Relaxed surfaces of C3Hf2Zr2Hg2 (P-3m1)

Miller indices refer to the conventional cell with roughly a = 3.3 Å, c = 14.9 Å. A slab's termination, or an adsorbate's site, needn't be the most stable one. Unless it was free, the lattice is the bulk crystal's, which may come from another functional.

A (0001) slab (3 C, 2 Hf, 2 Hg and 2 Zr atoms), relaxed in RPBE:
9
Lattice="3.3617 0 0 -1.6809 2.9113 0 0 0 27.6842" pbc="T T F"
Hg 1.681 0.97 7.515
Zr 0 0 9.95
C 0 1.941 11.101
Hf 1.681 0.97 12.552
C 0 0 13.842
Hf 0 1.941 15.132
C 1.681 0.97 16.583
Zr 0 0 17.734
Hg 0 1.941 20.169

A (0001) slab with O added as an adsorbate (12 C, 8 Hf, 8 Hg, 1 O and 8 Zr atoms), relaxed in RPBE with the first 20 atoms held:
37
Lattice="6.7234 0 0 -3.3617 5.8227 0 0 0 27.6842" pbc="T T F"
Hg 1.681 0.97 6.265
Hg 5.043 0.97 6.265
Hg 0 3.882 6.265
Hg 3.362 3.882 6.265
Zr 0 0 8.7
Zr 3.362 0 8.7
Zr -1.681 2.911 8.7
Zr 1.681 2.911 8.7
C 0 1.941 9.851
C 3.362 1.941 9.851
C -1.681 4.852 9.851
C 1.681 4.852 9.851
Hf 1.681 0.97 11.302
Hf 5.043 0.97 11.302
Hf 0 3.882 11.302
Hf 3.362 3.882 11.302
C 0 0 12.592
C 3.362 0 12.592
C -1.681 2.911 12.592
C 1.681 2.911 12.592
Hf -0.01 1.947 13.887
Hf 3.371 1.947 13.887
Hf -1.681 4.841 13.887
Hf 1.681 4.852 13.871
C 1.681 0.971 15.315
C 5.043 0.971 15.336
C 0 3.882 15.336
C 3.362 3.882 15.336
Zr 0 0 16.457
Zr 3.362 0 16.457
Zr 1.681 2.912 16.457
Zr -1.681 2.911 16.588
Hg 0.055 1.909 18.916
Hg 3.306 1.909 18.916
Hg -1.681 4.916 18.916
Hg 1.681 4.852 18.877
O 1.681 0.97 20.239

A (0001) slab with O added as an adsorbate (12 C, 8 Hf, 8 Hg, 1 O and 8 Zr atoms), relaxed in RPBE with the first 20 atoms held:
37
Lattice="6.7234 0 0 -3.3617 5.8227 0 0 0 27.6842" pbc="T T F"
Hg 1.681 0.97 6.265
Hg 5.043 0.97 6.265
Hg 0 3.882 6.265
Hg 3.362 3.882 6.265
Zr 0 0 8.7
Zr 3.362 0 8.7
Zr -1.681 2.911 8.7
Zr 1.681 2.911 8.7
C 0 1.941 9.851
C 3.362 1.941 9.851
C -1.681 4.852 9.851
C 1.681 4.852 9.851
Hf 1.681 0.97 11.302
Hf 5.043 0.97 11.302
Hf 0 3.882 11.302
Hf 3.362 3.882 11.302
C 0 0 12.592
C 3.362 0 12.592
C -1.681 2.911 12.592
C 1.681 2.911 12.592
Hf 0 1.938 13.88
Hf 3.362 1.941 13.881
Hf -1.683 4.853 13.88
Hf 1.683 4.853 13.88
C 1.676 0.968 15.327
C 5.048 0.968 15.327
C 0 3.882 15.349
C 3.362 3.888 15.327
Zr 0 0 16.456
Zr -1.678 2.913 16.49
Zr 1.678 2.913 16.49
Zr 0 5.819 16.491
Hg 0 1.903 18.9
Hg 3.362 1.941 18.864
Hg -1.713 4.872 18.9
Hg 1.713 4.872 18.9
O 0 0 20.191
